Relaxed structures: C2/c SrSiO3(11-1) on Pnma TaVO5(100)

1 cell of SrSiO3(11-1) on 2 of TaVO5(100), with [1-10] along [001]; the film is strained by +1.3% and −2.2% in the plane and +0.4% along its normal. The learned potential PET-MAD placed the film on the substrate, for up to three pairs of terminations. DFT then relaxed up to 6 Å on each side of the interface, with the rest of the substrate held and the rest of the film rigid, and the same atoms of each slab alone.

The interface (152 O, 24 Si, 24 Sr, 16 Ta and 16 V atoms), relaxed in r2SCAN+rVV10:
232
Lattice="0 6.9512 0 -11.0792 0 0 0 0 61.44" pbc="T T F"
O -6.916 6.663 6.806
O -1.376 6.663 6.806
V -6.935 0.295 8.265
V -1.396 0.295 8.265
O -11.05 1.33 8.491
O -8.383 1.305 8.463
O -5.51 1.33 8.491
O -2.844 1.305 8.463
O -6.934 5.915 9.434
O -1.394 5.915 9.434
Ta -9.697 2.151 9.571
Ta -4.157 2.151 9.571
O -11.028 3.513 9.994
O -8.341 3.493 9.976
O -5.488 3.513 9.994
O -2.801 3.493 9.976
Ta -6.926 4.488 10.728
Ta -1.387 4.488 10.728
O -9.687 1.106 11.074
O -4.147 1.106 11.074
O -8.339 5.681 11.723
O -5.55 5.71 11.733
O -2.8 5.681 11.723
O -0.01 5.71 11.733
V -9.703 6.563 12.042
V -4.164 6.563 12.042
O -6.928 3.55 12.512
O -1.388 3.55 12.512
O -9.694 0.178 13.635
O -4.155 0.178 13.635
V -6.925 3.281 14.22
V -1.385 3.281 14.22
O -11.072 2.395 14.609
O -8.316 2.395 14.609
O -5.533 2.395 14.609
O -2.777 2.395 14.609
O -6.925 4.744 15.105
O -1.385 4.744 15.105
Ta -9.694 1.099 15.364
Ta -4.155 1.099 15.364
O -8.309 0 16.058
O -5.54 0 16.058
O -2.77 0 16.058
O 0 0 16.058
Ta -6.925 5.852 16.751
Ta -1.385 5.852 16.751
O -9.694 2.207 17.011
O -4.155 2.207 17.011
O -8.302 4.556 17.507
O -5.547 4.556 17.507
O -2.763 4.556 17.507
O -0.007 4.556 17.507
V -9.694 3.67 17.895
V -4.155 3.67 17.895
O -6.925 6.773 18.48
O -1.385 6.773 18.48
O -9.694 3.298 19.578
O -4.155 3.298 19.578
V -6.925 0.195 20.163
V -1.385 0.195 20.163
O -11.072 1.08 20.552
O -8.316 1.08 20.552
O -5.533 1.08 20.552
O -2.777 1.08 20.552
O -6.925 5.682 21.048
O -1.385 5.682 21.048
Ta -9.694 2.377 21.307
Ta -4.155 2.377 21.307
O -8.309 3.476 22.001
O -5.54 3.476 22.001
O -2.77 3.476 22.001
O 0 3.476 22.001
Ta -6.925 4.574 22.695
Ta -1.385 4.574 22.695
O -9.694 1.269 22.954
O -4.155 1.269 22.954
O -8.302 5.871 23.45
O -5.547 5.871 23.45
O -2.763 5.871 23.45
O -0.007 5.871 23.45
V -9.694 6.756 23.838
V -4.155 6.756 23.838
O -6.925 3.654 24.423
O -1.385 3.654 24.423
O -9.714 0.226 25.507
O -4.193 0.037 25.554
V -1.498 3.143 26.025
V -6.958 3.264 26.113
O -2.846 2.198 26.161
O -5.709 2.162 26.395
O -0.109 2.374 26.555
O -8.438 2.54 26.553
O -1.798 4.696 26.845
O -6.658 4.683 27.029
Ta -4.23 1.046 27.24
Ta -9.704 1.087 27.305
O -8.218 0.073 27.859
O -0.015 6.866 27.906
O -2.721 0.186 28.041
O -5.489 0.016 28.17
Ta -1.482 5.702 28.348
O -4.071 2.545 28.486
Ta -6.971 5.811 28.689
O -8.408 4.497 28.909
O -9.862 2.094 28.974
O -0.201 4.541 29.208
V -9.778 3.739 29.584
O -2.806 4.938 29.577
V -4.111 3.768 29.699
O -5.604 4.665 29.681
O -7.368 6.484 30.461
O -4.072 3.084 31.167
O -9.625 3.704 31.186
O -9.91 6.741 31.632
Si -8.349 0.012 31.688
O -7.99 1.576 31.968
Sr -10.99 1.895 32.313
Sr -5.469 5.081 32.327
O -1.059 4.148 32.56
O -7.762 6.126 33.006
O -6.574 3.364 33.289
Si -7.853 2.437 33.37
Si -2.123 3.835 33.682
O -3.664 4.256 33.711
O -2.125 2.154 33.838
O -9.3 2.939 33.847
Sr -10.249 5.253 33.815
Sr -4.752 1.864 34.224
O -0.244 0.457 34.46
O -7.403 1.317 34.523
O -5.678 6.357 34.542
Si -7.263 6.62 34.539
Si -1.563 1.139 35.05
O -1.494 4.423 35.112
O -2.874 0.408 35.58
O -8.328 6.101 35.595
Sr -3.956 5.268 36.039
Sr -9.479 1.721 36.124
O -1.068 2.114 36.301
O -4.949 2.779 36.373
Si -0.969 3.771 36.547
O -10.5 4.072 36.7
O -7.631 2.773 37.37
Si -6.079 3.119 37.447
O -2.089 4.118 37.636
O -6.027 4.77 37.662
Sr -8.698 5.162 37.875
Sr -3.106 1.639 37.965
O -9.785 0.606 38.253
O -4.237 6.488 38.369
O -5.519 2.487 38.888
Si -5.545 5.765 38.91
O -1.321 0.631 39.325
Si -10.853 0.256 39.379
O -6.875 6.458 39.457
O -10.774 5.556 39.572
Sr -7.892 1.684 39.85
Sr -2.352 5.161 39.848
O -5.008 4.764 40.127
O -8.905 3.865 40.243
Si -4.929 3.111 40.32
O -3.383 2.735 40.373
O -10.264 0.882 40.81
Si -10.235 4.555 40.791
O -0.462 3.828 41.331
O -5.995 2.764 41.449
Sr -1.599 1.729 41.733
Sr -7.085 5.156 41.824
O -9.756 5.549 42.039
O -2.61 6.207 42.062
Si -9.701 0.25 42.25
O -8.15 0.596 42.324
O -5.258 6.214 43.089
Si -3.707 6.56 43.167
O -10.796 0.608 43.356
O -3.655 1.26 43.382
Sr -6.325 1.652 43.595
Sr -0.734 5.08 43.684
O -7.413 4.047 43.973
O -1.865 2.977 44.089
Si -3.173 2.255 44.629
O -3.147 5.928 44.608
O -10.028 4.072 45.044
Si -8.481 3.697 45.099
O -4.503 2.948 45.177
O -8.402 2.046 45.292
Sr -11.059 1.651 45.568
Sr -5.52 5.125 45.569
O -2.636 1.254 45.847
O -6.533 0.354 45.963
Si -2.557 6.552 46.04
O -1.011 6.176 46.092
Si -7.863 1.045 46.511
O -7.892 4.323 46.53
O -9.17 0.318 47.051
O -3.623 6.205 47.169
Sr -4.713 1.646 47.544
Sr -10.306 5.17 47.453
O -7.384 2.039 47.759
O -0.237 2.697 47.782
Si -7.33 3.691 47.97
O -5.778 4.037 48.044
O -2.865 2.67 48.846
Si -1.319 3.032 48.916
O -8.449 4.022 49.057
O -1.258 4.691 49.124
Sr -3.959 5.085 49.311
Sr -9.443 1.565 49.423
O -5.135 0.561 49.627
O -10.57 6.449 49.789
O -0.699 2.44 50.35
Si -0.771 5.696 50.355
Si -6.132 0.177 50.797
O -7.717 0.474 50.853
O -6.025 5.476 50.928
O -2.112 6.344 50.934
Sr -8.635 5.007 51.177
Sr -3.132 1.595 51.491
O -0.15 4.753 51.589
O -4.21 3.799 51.689
Si -0.207 3.08 51.821
O -9.757 2.647 51.985
O -5.507 0.782 52.194
Si -5.58 4.473 52.189
O -6.931 3.696 52.472
O -1.374 2.857 52.861
Sr -2.572 5.077 53.112
Sr -7.762 1.698 53.181
O -5.147 5.401 53.47
Si -5.054 0.115 53.711
O -3.473 0.354 53.727
O -6.189 0.651 54.654

The strained slab of C2/c SrSiO3(11-1) alone (72 O, 24 Si and 24 Sr atoms), relaxed in r2SCAN+rVV10:
120
Lattice="0 6.9512 0 -11.0792 0 0 0 0 38.4" pbc="T T F"
O -7.238 6.11 7.254
O -9.939 6.439 8.21
Si -8.355 6.664 8.211
O -8.242 1.376 8.453
Sr -5.636 5.106 8.732
Sr -10.828 1.714 8.79
O -0.933 3.937 9.057
O -6.468 3.101 9.444
Si -7.82 2.318 9.726
O -7.889 6.006 9.727
O -3.643 4.141 9.92
Si -2.111 3.711 10.087
O -9.197 2.986 10.222
O -2.168 2.042 10.326
Sr -10.266 5.193 10.437
Sr -4.756 1.791 10.73
O -0.201 0.451 10.976
O -7.372 1.316 10.988
O -5.679 6.315 11.064
Si -7.264 6.616 11.12
Si -1.546 1.095 11.555
O -1.625 4.351 11.56
O -2.827 0.338 12.121
O -8.265 6.232 12.289
Sr -3.955 5.223 12.493
Sr -9.446 1.705 12.598
O -1.062 2.103 12.785
O -4.952 2.768 12.85
Si -1.002 3.762 12.994
O -10.534 4.126 13.058
O -7.626 2.756 13.86
Si -6.075 3.102 13.938
O -2.084 4.1 14.127
O -6.022 4.753 14.153
Sr -8.693 5.145 14.365
Sr -3.101 1.621 14.455
O -9.78 0.589 14.744
O -4.232 6.47 14.859
O -5.515 2.469 15.379
Si -5.541 5.748 15.4
O -1.316 0.614 15.815
Si -10.849 0.239 15.869
O -6.87 6.441 15.948
O -10.769 5.538 16.062
Sr -7.888 1.667 16.34
Sr -2.347 5.144 16.339
O -5.004 4.746 16.618
O -8.9 3.847 16.733
Si -4.925 3.094 16.811
O -3.378 2.717 16.863
O -10.26 0.865 17.301
Si -10.231 4.538 17.281
O -0.458 3.811 17.822
O -5.99 2.747 17.939
Sr -1.595 1.712 18.224
Sr -7.08 5.139 18.314
O -9.751 5.532 18.529
O -2.605 6.19 18.552
Si -9.697 0.233 18.741
O -8.145 0.578 18.814
O -5.254 6.197 19.58
Si -3.703 6.543 19.657
O -10.791 0.59 19.846
O -3.65 1.243 19.872
Sr -6.321 1.635 20.085
Sr -0.729 5.062 20.175
O -7.408 4.03 20.463
O -1.86 2.96 20.579
Si -3.169 2.238 21.12
O -3.143 5.911 21.099
O -10.023 4.055 21.535
Si -8.477 3.68 21.589
O -4.498 2.931 21.668
O -8.397 2.028 21.782
Sr -11.054 1.634 22.058
Sr -5.516 5.108 22.06
O -2.632 1.236 22.338
O -6.528 0.337 22.453
Si -2.552 6.535 22.531
O -1.006 6.159 22.583
Si -7.859 1.028 23.001
O -7.888 4.306 23.021
O -9.165 0.301 23.542
O -3.618 6.188 23.659
Sr -10.302 5.153 23.944
Sr -4.708 1.629 24.034
O -7.379 2.022 24.249
O -0.233 2.679 24.272
Si -7.325 3.674 24.46
O -5.773 4.019 24.534
O -2.861 2.652 25.337
Si -1.315 3.014 25.406
O -8.445 4.004 25.547
O -1.254 4.674 25.615
Sr -3.954 5.068 25.801
Sr -9.438 1.548 25.914
O -5.13 0.544 26.118
O -10.566 6.431 26.28
O -0.695 2.423 26.84
Si -0.766 5.678 26.846
Si -6.127 0.159 27.288
O -7.712 0.457 27.344
O -6.02 5.459 27.419
O -2.107 6.327 27.425
Sr -8.631 4.989 27.668
Sr -3.127 1.578 27.982
O -0.145 4.735 28.08
O -4.205 3.782 28.179
Si -0.202 3.063 28.312
O -9.753 2.63 28.476
O -5.503 0.765 28.684
Si -5.576 4.455 28.679
O -6.927 3.679 28.962
O -1.37 2.839 29.351
Sr -2.568 5.06 29.602
Sr -7.757 1.68 29.672
O -5.143 5.384 29.961
Si -5.05 0.098 30.201
O -3.469 0.337 30.217
O -6.184 0.634 31.144
